Relaxed structures from a DFT study of the Σ5 (310)[001] symmetric tilt grain boundary in bcc Mo

They can include metastable forms and reference structures, such as a clean host or a free molecule. Learned potentials proposed many of the starting structures, and made any amorphous part.

One form of the boundary (Mo26), relaxed in r2SCAN:
{"group": "C222_1", "cell": {"a": 3.151, "b": 9.964, "c": 26.391}, "sites": [["Mo", "4b", 0, 0.054, 0.25], ["Mo", "8c", 0.1006, 0.3512, 0.6699], ["Mo", "8c", 0.104, 0.2493, 0.406], ["Mo", "8c", 0.1044, 0.1496, 0.5191], ["Mo", "8c", 0.1044, 0.4499, 0.5567], ["Mo", "8c", 0.1061, 0.0491, 0.6321], ["Mo", "8c", 0.134, 0.3493, 0.2952]]}

One form of the boundary (Mo26), relaxed in r2SCAN:
{"group": "C222_1", "cell": {"a": 3.151, "b": 9.964, "c": 26.391}, "sites": [["Mo", "4b", 0, 0.446, 0.75], ["Mo", "8c", 0.1006, 0.1488, 0.1699], ["Mo", "8c", 0.1041, 0.2508, 0.906], ["Mo", "8c", 0.1045, 0.3504, 0.0191], ["Mo", "8c", 0.1045, 0.0501, 0.0568], ["Mo", "8c", 0.1061, 0.4509, 0.1322], ["Mo", "8c", 0.1341, 0.1507, 0.7952]]}

The boundary's supercell (Mo130), relaxed in r2SCAN:
130
Lattice="7.8769 4.9818 0 -7.8769 4.9818 0 0 0 26.3914" pbc="T T T"
Mo -6.633 4.475 0.064
Mo -3.482 4.475 0.064
Mo -0.332 4.475 0.063
Mo 2.819 4.474 0.063
Mo 5.97 4.475 0.063
Mo -0.333 1.485 1.054
Mo -5.059 6.466 1.055
Mo -1.908 6.466 1.054
Mo 1.242 6.466 1.054
Mo 4.393 6.467 1.055
Mo -5.059 3.484 2.068
Mo -1.909 3.484 2.067
Mo 1.242 3.484 2.067
Mo 4.393 3.484 2.067
Mo -0.333 8.466 2.068
Mo -6.634 5.476 3.057
Mo -3.483 5.476 3.058
Mo -0.332 5.476 3.058
Mo 2.819 5.476 3.057
Mo 5.969 5.475 3.057
Mo -3.481 2.479 4.043
Mo -0.33 2.479 4.042
Mo 2.82 2.479 4.043
Mo -1.906 7.461 4.043
Mo 1.245 7.461 4.043
Mo -5.068 4.487 5.048
Mo -1.917 4.487 5.047
Mo 1.234 4.487 5.047
Mo 4.385 4.486 5.047
Mo -0.342 9.468 5.047
Mo -1.896 1.478 6.041
Mo 1.255 1.478 6.042
Mo -3.471 6.46 6.044
Mo -0.32 6.46 6.044
Mo 2.83 6.46 6.042
Mo -3.575 3.479 6.968
Mo -0.424 3.478 6.966
Mo 2.725 3.479 6.968
Mo -1.999 8.462 6.968
Mo 1.152 8.461 6.968
Mo -0.002 0.542 8.157
Mo -4.728 5.521 8.158
Mo -1.575 5.519 8.16
Mo 1.576 5.522 8.159
Mo 4.726 5.524 8.158
Mo -2.732 3.487 9.353
Mo 0.418 3.489 9.351
Mo 3.569 3.49 9.352
Mo -1.156 8.472 9.352
Mo 1.995 8.471 9.352
Mo -1.256 1.489 10.273
Mo 1.894 1.489 10.271
Mo -2.832 6.471 10.27
Mo 0.32 6.471 10.271
Mo 3.47 6.471 10.273
Mo -4.386 4.499 11.271
Mo -1.235 4.499 11.271
Mo 1.915 4.499 11.271
Mo 5.066 4.498 11.271
Mo 0.34 9.48 11.271
Mo -2.821 2.492 12.276
Mo 0.33 2.492 12.275
Mo 3.481 2.491 12.274
Mo -1.246 7.473 12.274
Mo 1.905 7.473 12.275
Mo -5.97 5.489 13.259
Mo -2.819 5.489 13.259
Mo 0.332 5.488 13.259
Mo 3.482 5.488 13.26
Mo 6.633 5.488 13.26
Mo 0.333 8.479 14.25
Mo -4.393 3.497 14.25
Mo -1.242 3.497 14.25
Mo 1.908 3.498 14.25
Mo 5.059 3.497 14.25
Mo 0.333 1.498 15.263
Mo -4.393 6.479 15.263
Mo -1.242 6.479 15.263
Mo 1.909 6.48 15.263
Mo 5.059 6.479 15.263
Mo -5.969 4.489 16.253
Mo -2.819 4.488 16.253
Mo 0.332 4.488 16.253
Mo 3.483 4.488 16.253
Mo 6.634 4.488 16.253
Mo -1.245 2.503 17.239
Mo 1.906 2.503 17.239
Mo -2.82 7.485 17.238
Mo 0.33 7.485 17.238
Mo 3.481 7.484 17.238
Mo 0.342 0.496 18.243
Mo -4.385 5.477 18.243
Mo -1.234 5.477 18.243
Mo 1.917 5.477 18.243
Mo 5.068 5.477 18.243
Mo -2.83 3.504 19.238
Mo 0.32 3.504 19.24
Mo 3.471 3.504 19.239
Mo -1.255 8.486 19.238
Mo 1.896 8.486 19.237
Mo -1.152 1.502 20.164
Mo 1.999 1.501 20.164
Mo -2.725 6.485 20.164
Mo 0.424 6.486 20.162
Mo 3.575 6.485 20.164
Mo -4.726 4.439 21.354
Mo -1.576 4.441 21.355
Mo 1.575 4.445 21.355
Mo 4.728 4.443 21.353
Mo 0.002 9.422 21.353
Mo -1.995 1.493 22.548
Mo 1.156 1.492 22.547
Mo -3.569 6.473 22.547
Mo -0.418 6.475 22.547
Mo 2.732 6.476 22.548
Mo -3.47 3.493 23.469
Mo -0.32 3.493 23.467
Mo 2.832 3.493 23.465
Mo -1.894 8.475 23.467
Mo 1.256 8.475 23.469
Mo -0.34 0.484 24.466
Mo -5.066 5.466 24.466
Mo -1.915 5.465 24.466
Mo 1.235 5.465 24.467
Mo 4.386 5.465 24.467
Mo -1.905 2.49 25.471
Mo 1.246 2.49 25.47
Mo -3.481 7.472 25.47
Mo -0.33 7.472 25.47
Mo 2.821 7.472 25.471

The cleaved cell (Mo26), relaxed in r2SCAN:
26
Lattice="3.1508 0 0 1.5754 4.9818 0 0 0 39.3914" pbc="T T F"
Mo 3.457 3.421 7.338
Mo 1.883 1.586 8.127
Mo 1.88 4.517 9.092
Mo 3.461 2.508 10.131
Mo 1.885 0.51 11.098
Mo 1.889 3.51 12.113
Mo 3.46 1.52 13.103
Mo 3.459 4.508 14.097
Mo 1.89 2.521 15.09
Mo 0.321 0.511 16.083
Mo 3.457 3.52 17.086
Mo 1.989 1.522 18.011
Mo 1.581 4.457 19.194
Mo 1.178 1.498 20.402
Mo 2.851 3.491 21.3
Mo 2.838 0.477 22.31
Mo 1.272 2.492 23.32
Mo 2.854 4.478 24.292
Mo 2.855 1.488 25.293
Mo 1.275 3.487 26.294
Mo 1.277 0.491 27.283
Mo 2.86 2.473 28.295
Mo 4.436 4.471 29.259
Mo 1.284 1.498 30.304
Mo 2.861 3.542 31.265
Mo 2.863 0.401 32.054
